Relaxed structures from a DFT study of As on Si's site next to interstitial O in Si (Fd-3m)

They can include metastable forms and reference structures, such as a clean host or a free molecule. Learned potentials proposed many of the starting structures, and made any amorphous part.

A periodic cell (AsOSi255, charge +1), relaxed in HSE06:
257
Lattice="-10.8781 10.8781 10.8781 10.8781 -10.8781 10.8781 10.8781 10.8781 -10.8781" pbc="T T T"
Si 10.88 10.874 -10.875
Si 9.518 9.517 -9.517
Si 8.161 10.875 -8.155
Si 6.802 9.518 -6.795
Si 8.162 8.156 -5.436
Si 13.594 8.158 -5.449
Si 5.443 10.878 -5.436
Si 6.799 6.798 -4.081
Si 12.237 6.798 -4.091
Si 4.082 9.521 -4.079
Si 9.52 9.523 -4.077
Si 6.802 12.239 -4.076
Si 4.079 14.961 -4.08
Si 4.079 4.111 -4.049
Si 13.579 5.38 -2.779
Si 8.157 5.437 -2.722
Si 2.719 5.46 -2.699
Si 10.876 8.149 -2.718
Si 5.44 8.159 -2.72
Si 2.723 10.882 -2.722
Si 8.162 10.879 -2.714
Si 5.439 13.6 -2.721
Si 2.719 16.32 -2.72
Si 15.03 6.673 -1.486
Si 4.082 1.362 -1.358
Si 20.394 1.354 -1.352
Si 1.367 4.084 -1.35
Si 6.799 4.079 -1.361
Si 12.237 4.068 -1.361
Si 17.692 4.054 -1.376
Si 9.51 6.802 -1.357
Si 1.365 9.524 -1.359
Si 6.798 9.52 -1.361
Si 4.08 12.241 -1.361
Si 1.36 14.96 -1.361
Si 1.359 20.394 -1.358
Si 4.082 6.811 -1.348
As 13.649 8.036 -0.123
Si 5.442 0.003 -0.001
Si 16.307 -0.002 0.012
Si 2.725 2.719 0.003
Si 8.162 2.723 -0.003
Si 13.594 2.71 -0.001
Si 19.042 2.709 0.008
Si 0.011 5.436 0.007
Si 5.44 5.439 0
Si 10.876 5.44 -0.011
Si 16.344 5.399 -0.002
Si 2.72 8.165 0.006
Si 8.154 8.162 0.003
Si 0.004 10.882 -0.002
Si 5.438 10.879 -0.002
Si 2.719 13.599 -0.003
Si 4.075 -1.353 1.356
Si 9.518 -1.358 1.358
Si 14.954 -1.363 1.365
Si 1.368 1.353 1.358
Si 6.801 1.364 1.359
Si 12.235 1.356 1.361
Si 17.677 1.355 1.364
Si -1.333 4.054 1.358
Si 4.082 4.08 1.362
Si 9.52 4.082 1.363
Si 14.963 4.062 1.355
Si 1.365 6.8 1.365
Si 6.798 6.799 1.361
Si 12.228 6.776 1.389
Si -1.348 9.516 1.357
Si 4.081 9.519 1.36
Si 9.507 9.525 1.366
Si 1.361 12.24 1.359
Si 6.796 12.239 1.356
Si 4.078 14.958 1.356
Si 1.357 17.676 1.357
Si 5.428 -2.706 2.717
Si 10.88 -2.716 2.715
Si 16.32 -2.719 2.722
Si 2.722 0 2.719
Si 8.161 0.004 2.716
Si 13.601 0 2.719
Si 0.016 2.704 2.724
Si 5.443 2.723 2.719
Si 10.878 2.719 2.718
Si 16.323 2.714 2.726
Si -2.677 5.397 2.725
Si 2.723 5.437 2.723
Si 8.162 5.445 2.72
Si 13.619 5.427 2.722
Si 0.004 8.157 2.723
Si 5.438 8.157 2.72
Si 10.889 8.204 2.732
Si -2.711 10.873 2.714
Si 2.718 10.874 2.714
Si 8.149 10.887 2.728
Si -0.002 13.597 2.717
Si 5.435 13.597 2.714
Si 2.717 16.316 2.714
Si -0.001 19.034 2.718
Si 9.516 -4.071 4.073
Si 14.96 -4.077 4.081
Si 1.357 -1.358 4.074
Si 6.798 -1.355 4.074
Si 12.246 -1.361 4.072
Si -1.36 1.36 4.08
Si 4.08 1.363 4.077
Si 9.518 1.361 4.079
Si 14.958 1.358 4.082
Si -4.079 4.08 4.082
Si 1.362 4.078 4.082
Si 6.802 4.083 4.08
Si 12.235 4.079 4.078
Si -1.357 6.798 4.081
Si 4.08 6.798 4.082
Si 9.532 6.802 4.071
Si 1.361 9.518 4.081
Si 6.796 9.515 4.08
Si -1.358 12.237 4.078
Si 4.081 12.226 4.067
Si 9.485 12.258 4.098
Si 1.359 14.956 4.075
Si 6.789 14.962 4.071
Si -1.362 17.676 4.076
Si 4.075 17.679 4.071
Si 12.132 9.566 4.206
Si 8.164 -2.711 5.428
Si 13.603 -2.716 5.438
Si 0 -0.001 5.438
Si 5.445 0.007 5.433
Si 10.895 0.005 5.423
Si -2.719 2.72 5.443
Si 2.723 2.719 5.442
Si 8.159 2.724 5.439
Si 13.601 2.723 5.438
Si 0.002 5.438 5.442
Si 5.439 5.438 5.441
Si 10.882 5.444 5.439
Si -2.726 8.16 5.435
Si 2.719 8.156 5.44
Si 8.161 8.159 5.437
Si -0.002 10.876 5.438
Si 5.435 10.873 5.438
Si -2.722 13.594 5.435
Si 2.714 13.577 5.418
Si -5.439 16.315 5.437
Si -0.006 16.313 5.434
Si 5.432 16.315 5.425
Si 10.869 -5.417 5.451
Si 10.788 10.915 5.53
Si 8.133 13.611 5.452
Si 9.519 -6.797 6.8
Si 6.814 -4.095 6.773
Si 12.245 -4.069 6.803
Si 4.084 -1.364 6.781
Si 9.546 -1.361 6.772
Si 1.357 1.359 6.798
Si 6.799 1.363 6.799
Si 12.24 1.363 6.796
Si -1.359 4.079 6.801
Si 4.079 4.079 6.802
Si 9.52 4.082 6.798
Si -4.081 6.803 6.799
Si 1.36 6.798 6.801
Si 6.801 6.796 6.797
Si 12.241 6.804 6.796
Si -6.801 9.524 6.808
Si -1.363 9.518 6.795
Si 4.078 9.515 6.799
Si 9.468 9.515 6.849
Si -4.082 12.233 6.791
Si 1.359 12.234 6.797
Si 6.788 12.231 6.803
Si 4.086 14.923 6.764
Si -1.363 14.955 6.796
Si 5.466 -2.72 8.118
Si 2.741 0.003 8.146
Si 8.202 0.006 8.115
Si 10.869 -8.146 8.18
Si 8.165 -5.44 8.157
Si 10.889 -2.712 8.155
Si 0.004 2.72 8.163
Si 5.435 2.72 8.166
Si 10.88 2.723 8.157
Si -2.72 5.44 8.157
Si 2.719 5.439 8.161
Si 8.158 5.439 8.159
Si -5.44 8.16 8.161
Si -0.003 8.159 8.155
Si 5.439 8.157 8.158
Si 10.875 8.159 8.162
Si -8.163 10.883 8.166
Si -2.723 10.878 8.155
Si 2.717 10.874 8.157
Si 8.126 10.88 8.191
Si -5.439 13.597 8.156
Si -0.006 13.593 8.154
Si 5.431 13.585 8.156
Si 6.879 -1.386 9.449
Si 9.542 -4.089 9.508
Si 1.35 -1.33 9.496
Si -1.346 1.352 9.521
Si 4.074 1.356 9.53
Si 9.521 1.362 9.517
Si -4.078 4.078 9.515
Si 1.363 4.077 9.523
Si 6.797 4.08 9.522
Si -6.799 6.798 9.517
Si -1.361 6.801 9.515
Si 4.079 6.798 9.517
Si 9.517 6.797 9.52
Si -4.079 9.521 9.517
Si 1.357 9.517 9.517
Si 6.779 9.514 9.538
Si -1.362 12.236 9.516
Si 4.075 12.23 9.519
Si 5.539 -0.014 10.768
Si 8.194 -2.732 10.864
Si 0.011 0.013 10.924
Si -2.717 2.718 10.878
Si 2.712 2.722 10.903
Si 8.152 2.716 10.879
Si -5.439 5.439 10.876
Si -0.003 5.443 10.877
Si 5.438 5.442 10.879
Si 10.875 5.436 10.878
Si -8.159 8.157 10.878
Si -2.721 8.162 10.876
Si 2.72 8.159 10.876
Si 8.157 8.157 10.881
Si -0.001 10.877 10.875
Si 4.35 -1.573 12.025
Si 6.878 -4.147 12.21
Si 6.796 1.344 12.24
Si -1.411 4.131 12.234
Si 4.077 4.089 12.243
Si 9.515 4.076 12.237
Si -4.099 6.82 12.233
Si 1.359 6.802 12.235
Si 6.799 6.798 12.24
Si 1.253 1.487 12.286
O 3.213 -0.777 12.817
Si 5.538 -2.829 13.584
Si 5.423 2.714 13.596
Si -0.091 2.813 13.634
Si 2.715 5.447 13.602
Si 8.155 5.436 13.597
Si -2.753 5.473 13.599
Si 2.459 0.237 13.834
Si 6.796 -1.357 14.941
Si 4.074 -4.068 14.954
Si 4.06 1.436 15.034
Si 1.345 4.11 14.973
Si 6.796 4.072 14.952
Si 5.435 -5.432 16.317
Si 2.712 -2.694 16.319
Si 5.423 -0.001 16.311
Si 2.693 2.776 16.373
Si 1.346 1.376 17.707

A periodic cell (AsOSi255, charge +1), relaxed in DD-r2SCAN (8.5% exact exchange):
257
Lattice="-10.8755 10.8755 10.8755 10.8755 -10.8755 10.8755 10.8755 10.8755 -10.8755" pbc="T T T"
Si 10.877 10.871 -10.872
Si 9.515 9.514 -9.515
Si 8.158 10.872 -8.153
Si 6.799 9.515 -6.793
Si 12.231 9.517 -6.802
Si 8.159 8.153 -5.435
Si 13.591 8.156 -5.448
Si 5.441 10.875 -5.435
Si 6.796 6.796 -4.08
Si 12.233 6.796 -4.09
Si 4.08 9.518 -4.078
Si 9.518 9.519 -4.076
Si 6.8 12.235 -4.075
Si 4.077 14.957 -4.079
Si 4.077 4.107 -4.049
Si 13.576 5.378 -2.779
Si 8.154 5.435 -2.721
Si 2.718 5.457 -2.7
Si 10.873 8.146 -2.717
Si 5.438 8.157 -2.719
Si 2.721 10.879 -2.721
Si 8.159 10.875 -2.713
Si 5.437 13.596 -2.721
Si 15.026 6.669 -1.487
Si 4.08 1.361 -1.358
Si 20.389 1.353 -1.352
Si 1.366 4.082 -1.35
Si 6.796 4.077 -1.361
Si 12.234 4.066 -1.361
Si 17.688 4.052 -1.376
Si 9.507 6.8 -1.357
Si 1.364 9.521 -1.359
Si 6.796 9.517 -1.36
Si 4.078 12.237 -1.361
Si 1.359 14.955 -1.361
Si 1.358 20.389 -1.357
Si 4.081 6.808 -1.348
As 13.647 8.032 -0.125
Si 5.44 0.002 -0.001
Si 16.302 -0.003 0.012
Si 2.723 2.718 0.003
Si 8.159 2.722 -0.003
Si 13.591 2.709 -0.001
Si 19.037 2.707 0.008
Si 0.011 5.434 0.007
Si 5.438 5.437 0
Si 10.873 5.439 -0.01
Si 16.34 5.397 -0.002
Si 2.719 8.162 0.005
Si 8.152 8.16 0.003
Si 0.004 10.878 -0.003
Si 5.436 10.876 -0.002
Si 2.718 13.595 -0.003
Si 2.718 19.03 0
Si 4.074 -1.354 1.356
Si 9.515 -1.359 1.357
Si 14.949 -1.363 1.365
Si 1.367 1.352 1.358
Si 6.799 1.363 1.359
Si 12.231 1.354 1.361
Si 17.672 1.353 1.364
Si -1.333 4.053 1.358
Si 4.08 4.079 1.361
Si 9.518 4.08 1.363
Si 14.958 4.06 1.354
Si 1.364 6.797 1.364
Si 6.796 6.796 1.361
Si 12.225 6.775 1.388
Si -1.348 9.513 1.356
Si 4.079 9.516 1.36
Si 9.505 9.523 1.366
Si 1.36 12.236 1.358
Si 6.794 12.236 1.356
Si 4.076 14.954 1.355
Si 1.356 17.671 1.357
Si 5.426 -2.707 2.717
Si 10.877 -2.716 2.714
Si 16.315 -2.72 2.722
Si 2.721 0 2.718
Si 8.158 0.003 2.715
Si 13.596 -0.001 2.719
Si 0.016 2.703 2.723
Si 5.441 2.722 2.719
Si 10.875 2.718 2.717
Si 16.318 2.713 2.725
Si -2.677 5.395 2.724
Si 2.721 5.435 2.722
Si 8.159 5.443 2.719
Si 13.615 5.426 2.721
Si 0.004 8.154 2.722
Si 5.436 8.155 2.719
Si 10.887 8.202 2.731
Si -2.711 10.87 2.713
Si 2.717 10.87 2.714
Si 8.147 10.883 2.727
Si -0.002 13.593 2.716
Si 5.433 13.593 2.713
Si 2.715 16.311 2.714
Si -0.002 19.029 2.717
Si 9.513 -4.071 4.072
Si 14.956 -4.077 4.08
Si 6.796 -1.355 4.073
Si 12.242 -1.361 4.071
Si -1.36 1.359 4.079
Si 4.079 1.362 4.076
Si 9.515 1.36 4.078
Si 14.954 1.357 4.081
Si -4.079 4.079 4.081
Si 1.361 4.076 4.081
Si 6.8 4.081 4.079
Si 12.231 4.078 4.077
Si -1.357 6.795 4.08
Si 4.078 6.795 4.081
Si 9.53 6.8 4.07
Si 1.36 9.515 4.08
Si 6.794 9.512 4.079
Si -1.359 12.233 4.077
Si 4.079 12.223 4.066
Si 9.482 12.254 4.098
Si 1.358 14.951 4.073
Si 6.786 14.957 4.07
Si -1.362 17.67 4.075
Si 4.073 17.674 4.07
Si 12.128 9.564 4.206
Si 10.866 -5.417 5.45
Si 8.162 -2.712 5.426
Si 13.599 -2.716 5.437
Si 0 -0.002 5.437
Si 5.443 0.006 5.432
Si 10.891 0.004 5.422
Si -2.719 2.718 5.441
Si 2.722 2.717 5.44
Si 8.157 2.722 5.437
Si 13.598 2.721 5.436
Si 0.001 5.436 5.441
Si 5.437 5.436 5.44
Si 10.879 5.442 5.437
Si -2.726 8.157 5.433
Si 2.718 8.153 5.439
Si 8.158 8.156 5.436
Si -0.002 10.872 5.436
Si 5.433 10.869 5.436
Si -2.722 13.59 5.434
Si 2.713 13.573 5.416
Si -0.006 16.309 5.432
Si 5.43 16.31 5.424
Si 10.784 10.912 5.53
Si 8.131 13.607 5.451
Si 9.516 -6.797 6.798
Si 6.812 -4.095 6.771
Si 12.241 -4.069 6.801
Si 4.083 -1.365 6.779
Si 9.542 -1.361 6.772
Si 1.356 1.358 6.797
Si 6.797 1.362 6.798
Si 12.236 1.362 6.795
Si -1.359 4.077 6.799
Si 4.077 4.077 6.801
Si 9.517 4.08 6.796
Si -4.081 6.8 6.797
Si 1.359 6.795 6.799
Si 6.798 6.794 6.795
Si 12.238 6.802 6.794
Si -6.8 9.521 6.806
Si -1.364 9.515 6.793
Si 4.076 9.512 6.797
Si 9.465 9.512 6.848
Si -4.082 12.229 6.789
Si 1.358 12.23 6.795
Si 6.786 12.227 6.801
Si 4.084 14.918 6.762
Si -1.363 14.951 6.795
Si 5.464 -2.721 8.116
Si 2.74 0.002 8.145
Si 8.198 0.005 8.114
Si 10.866 -8.145 8.178
Si 8.162 -5.44 8.155
Si 10.886 -2.712 8.153
Si 0.004 2.718 8.161
Si 5.433 2.718 8.164
Si 10.877 2.722 8.155
Si -2.72 5.438 8.155
Si 2.717 5.436 8.159
Si 8.156 5.436 8.157
Si 13.593 5.44 8.156
Si -5.439 8.158 8.159
Si -0.004 8.156 8.153
Si 5.437 8.154 8.156
Si 10.872 8.156 8.16
Si -8.162 10.88 8.164
Si -2.723 10.875 8.152
Si 2.715 10.87 8.155
Si 8.123 10.876 8.189
Si -5.439 13.593 8.154
Si -0.006 13.589 8.152
Si 5.43 13.58 8.154
Si 6.875 -1.387 9.448
Si 9.539 -4.089 9.505
Si 1.35 -1.331 9.494
Si -1.346 1.351 9.519
Si 4.072 1.354 9.528
Si 9.518 1.36 9.515
Si -4.077 4.076 9.513
Si 1.362 4.075 9.521
Si 6.794 4.078 9.519
Si -6.798 6.796 9.515
Si -1.361 6.799 9.513
Si 4.078 6.796 9.515
Si 9.514 6.794 9.518
Si -4.079 9.518 9.515
Si 1.356 9.513 9.514
Si 6.777 9.511 9.536
Si -1.362 12.232 9.514
Si 4.073 12.226 9.517
Si 5.534 -0.015 10.769
Si 8.191 -2.733 10.862
Si 0.012 0.012 10.921
Si -2.717 2.717 10.875
Si 2.711 2.72 10.901
Si 8.149 2.714 10.876
Si -5.438 5.437 10.873
Si -0.003 5.441 10.875
Si 5.437 5.44 10.877
Si 10.872 5.434 10.875
Si -2.721 8.159 10.873
Si 2.718 8.156 10.874
Si 8.155 8.154 10.878
Si -0.002 10.874 10.873
Si 4.345 -1.573 12.022
Si 6.875 -4.146 12.207
Si 6.794 1.343 12.237
Si -1.41 4.129 12.231
Si 4.075 4.087 12.24
Si 9.512 4.074 12.234
Si -4.098 6.817 12.23
Si 1.358 6.799 12.232
Si 6.797 6.796 12.237
Si 1.253 1.486 12.283
O 3.201 -0.786 12.811
Si 5.535 -2.826 13.58
Si 5.421 2.712 13.592
Si -0.091 2.811 13.631
Si 2.714 5.445 13.599
Si 8.153 5.433 13.594
Si -2.752 5.47 13.595
Si 2.457 0.234 13.829
Si 4.072 -4.067 14.949
Si 6.794 -1.357 14.937
Si 6.793 4.07 14.948
Si 4.058 1.432 15.026
Si 1.345 4.108 14.969
Si 5.433 -5.43 16.313
Si 2.711 -2.694 16.315
Si 5.421 -0.002 16.307
Si 5.437 5.435 16.312
Si 2.692 2.772 16.367
Si 1.345 1.375 17.703

A periodic cell (AsOSi255, charge +1), relaxed in r2SCAN:
257
Lattice="-10.8885 10.8885 10.8885 10.8885 -10.8885 10.8885 10.8885 10.8885 -10.8885" pbc="T T T"
Si 10.89 10.884 -10.885
Si 9.526 9.525 -9.526
Si 8.168 10.885 -8.163
Si 6.807 9.526 -6.802
Si 13.607 8.165 -5.454
Si 8.169 8.163 -5.441
Si 5.448 10.888 -5.441
Si 4.082 4.112 -4.054
Si 6.805 6.804 -4.084
Si 12.248 6.804 -4.095
Si 4.085 9.529 -4.083
Si 9.529 9.531 -4.081
Si 6.808 12.25 -4.08
Si 4.082 14.975 -4.084
Si 13.592 5.383 -2.783
Si 8.164 5.441 -2.725
Si 2.721 5.463 -2.703
Si 5.445 8.166 -2.722
Si 10.886 8.156 -2.721
Si 2.725 10.891 -2.724
Si 8.169 10.888 -2.717
Si 5.444 13.612 -2.724
Si 15.046 6.675 -1.491
Si 4.085 1.363 -1.36
Si 20.413 1.354 -1.353
Si 1.367 4.087 -1.352
Si 6.805 4.082 -1.362
Si 12.248 4.071 -1.362
Si 17.709 4.057 -1.378
Si 4.086 6.816 -1.35
Si 9.519 6.808 -1.358
Si 1.365 9.532 -1.36
Si 6.804 9.529 -1.362
Si 4.083 12.252 -1.363
Si 1.36 14.973 -1.363
Si 1.36 20.413 -1.359
As 13.665 8.04 -0.126
Si 5.446 0.002 -0.001
Si 16.321 -0.002 0.012
Si 2.727 2.721 0.003
Si 8.169 2.725 -0.003
Si 13.607 2.712 -0.001
Si 19.06 2.71 0.008
Si 0.01 5.441 0.007
Si 5.445 5.444 0
Si 10.886 5.446 -0.01
Si 16.36 5.403 -0.002
Si 2.722 8.171 0.005
Si 8.162 8.17 0.004
Si 0.004 10.891 -0.003
Si 5.442 10.889 -0.002
Si 2.721 13.611 -0.003
Si 2.722 19.053 0
Si 4.079 -1.356 1.358
Si 9.526 -1.36 1.359
Si 14.967 -1.365 1.367
Si 1.368 1.354 1.36
Si 6.807 1.365 1.36
Si 12.246 1.356 1.363
Si 17.693 1.355 1.365
Si -1.335 4.058 1.36
Si 4.085 4.084 1.363
Si 9.529 4.085 1.365
Si 14.976 4.065 1.356
Si 1.365 6.806 1.366
Si 6.804 6.804 1.362
Si 12.239 6.782 1.391
Si -1.35 9.524 1.358
Si 4.084 9.527 1.361
Si 9.516 9.534 1.368
Si 1.362 12.251 1.36
Si 6.802 12.25 1.357
Si 4.081 14.971 1.357
Si 1.358 17.692 1.359
Si 5.433 -2.71 2.72
Si 10.89 -2.719 2.718
Si 16.335 -2.723 2.725
Si 2.724 0 2.722
Si 8.168 0.003 2.719
Si 13.613 -0.001 2.722
Si 0.015 2.706 2.726
Si 5.448 2.725 2.722
Si 10.888 2.721 2.721
Si 16.338 2.716 2.728
Si -2.681 5.402 2.727
Si 2.725 5.442 2.725
Si 8.169 5.45 2.722
Si 13.631 5.432 2.724
Si 0.004 8.164 2.725
Si 5.442 8.164 2.723
Si 10.9 8.212 2.735
Si -2.714 10.883 2.717
Si 2.72 10.883 2.717
Si 8.157 10.896 2.73
Si -0.002 13.609 2.719
Si 5.44 13.609 2.716
Si 2.719 16.331 2.717
Si -0.002 19.052 2.721
Si 9.525 -4.076 4.077
Si 14.974 -4.082 4.085
Si 1.358 -1.36 4.078
Si 6.804 -1.357 4.078
Si 12.257 -1.363 4.076
Si -1.362 1.361 4.084
Si 4.084 1.363 4.081
Si 9.526 1.362 4.083
Si 14.972 1.359 4.086
Si -4.084 4.084 4.086
Si 1.362 4.081 4.086
Si 6.808 4.086 4.084
Si 12.246 4.082 4.082
Si -1.359 6.804 4.084
Si 4.083 6.803 4.086
Si 9.541 6.808 4.075
Si 1.362 9.526 4.085
Si 6.802 9.523 4.084
Si -1.36 12.248 4.082
Si 4.084 12.237 4.071
Si 9.493 12.269 4.103
Si 1.36 14.969 4.078
Si 6.794 14.975 4.075
Si -1.364 17.691 4.08
Si 4.078 17.695 4.075
Si 12.142 9.576 4.211
Si 8.172 -2.715 5.433
Si 13.615 -2.72 5.443
Si 0 -0.002 5.444
Si 5.449 0.006 5.438
Si 10.904 0.004 5.429
Si -2.722 2.722 5.448
Si 2.726 2.721 5.447
Si 8.167 2.726 5.444
Si 13.614 2.724 5.443
Si 0.001 5.442 5.447
Si 5.444 5.442 5.446
Si 10.892 5.448 5.444
Si -2.729 8.167 5.44
Si 2.721 8.163 5.445
Si 8.168 8.166 5.442
Si -0.002 10.885 5.443
Si 5.44 10.882 5.443
Si -2.725 13.606 5.44
Si 2.716 13.589 5.422
Si -0.006 16.328 5.439
Si 5.436 16.33 5.431
Si 10.879 -5.423 5.456
Si 10.797 10.925 5.537
Si 8.14 13.624 5.458
Si 9.527 -6.805 6.806
Si 6.821 -4.1 6.779
Si 12.256 -4.074 6.81
Si 4.088 -1.366 6.788
Si 9.553 -1.363 6.78
Si 1.358 1.36 6.805
Si 6.805 1.364 6.806
Si 12.251 1.364 6.803
Si -1.36 4.082 6.808
Si 4.082 4.082 6.809
Si 9.528 4.085 6.804
Si -4.086 6.808 6.805
Si 1.361 6.804 6.807
Si 6.807 6.802 6.803
Si 12.252 6.81 6.802
Si -6.808 9.532 6.814
Si -1.365 9.527 6.801
Si 4.081 9.523 6.805
Si -4.087 12.244 6.797
Si 1.36 12.245 6.803
Si 6.794 12.241 6.809
Si 4.089 14.936 6.769
Si -1.364 14.969 6.803
Si 9.476 9.523 6.856
Si 5.471 -2.725 8.125
Si 8.208 0.004 8.124
Si 10.879 -8.154 8.188
Si 8.172 -5.446 8.164
Si 10.899 -2.716 8.163
Si 2.743 0.002 8.154
Si 0.004 2.721 8.17
Si 5.44 2.722 8.174
Si 10.89 2.725 8.165
Si -2.723 5.444 8.165
Si 2.721 5.443 8.169
Si 8.166 5.443 8.167
Si 13.609 5.447 8.165
Si -5.445 8.168 8.169
Si -0.004 8.166 8.163
Si 5.444 8.164 8.165
Si 10.885 8.165 8.17
Si -8.171 10.893 8.174
Si -2.726 10.888 8.162
Si 2.719 10.883 8.165
Si 8.133 10.889 8.199
Si -5.445 13.609 8.163
Si -0.006 13.605 8.162
Si 5.436 13.597 8.163
Si 9.55 -4.094 9.517
Si 6.882 -1.389 9.46
Si 1.351 -1.331 9.505
Si -1.347 1.353 9.53
Si 4.077 1.356 9.539
Si 9.53 1.362 9.526
Si -4.082 4.081 9.524
Si 1.364 4.08 9.532
Si 6.802 4.083 9.531
Si -6.806 6.804 9.526
Si -1.363 6.807 9.525
Si 4.083 6.804 9.526
Si 9.526 6.802 9.53
Si -4.083 9.529 9.526
Si 1.358 9.525 9.526
Si 6.785 9.522 9.547
Si -1.364 12.246 9.525
Si 4.078 12.241 9.529
Si 5.541 -0.014 10.782
Si 8.2 -2.736 10.875
Si 0.012 0.012 10.935
Si -2.72 2.72 10.888
Si 2.714 2.723 10.914
Si 8.159 2.717 10.889
Si -5.445 5.443 10.886
Si -0.003 5.448 10.888
Si 5.443 5.446 10.89
Si 10.885 5.441 10.888
Si -2.724 8.169 10.887
Si 2.722 8.166 10.887
Si 8.165 8.164 10.891
Si -0.002 10.887 10.886
Si 4.351 -1.574 12.036
Si 6.882 -4.151 12.222
Si -1.412 4.134 12.246
Si 9.523 4.079 12.249
Si -4.103 6.825 12.245
Si 1.36 6.807 12.247
Si 6.802 1.345 12.252
Si 1.254 1.489 12.298
Si 4.08 4.092 12.255
Si 6.805 6.804 12.252
O 3.196 -0.789 12.821
Si 5.541 -2.829 13.597
Si 5.428 2.716 13.608
Si -0.092 2.815 13.647
Si 8.163 5.44 13.61
Si -2.756 5.477 13.611
Si 2.717 5.451 13.615
Si 2.459 0.234 13.845
Si 4.077 -4.072 14.967
Si 6.802 -1.359 14.956
Si 4.064 1.432 15.043
Si 1.346 4.113 14.987
Si 6.802 4.075 14.966
Si 5.44 -5.437 16.332
Si 2.714 -2.697 16.334
Si 5.428 -0.002 16.327
Si 5.443 5.441 16.331
Si 2.695 2.775 16.385
Si 1.346 1.377 17.724
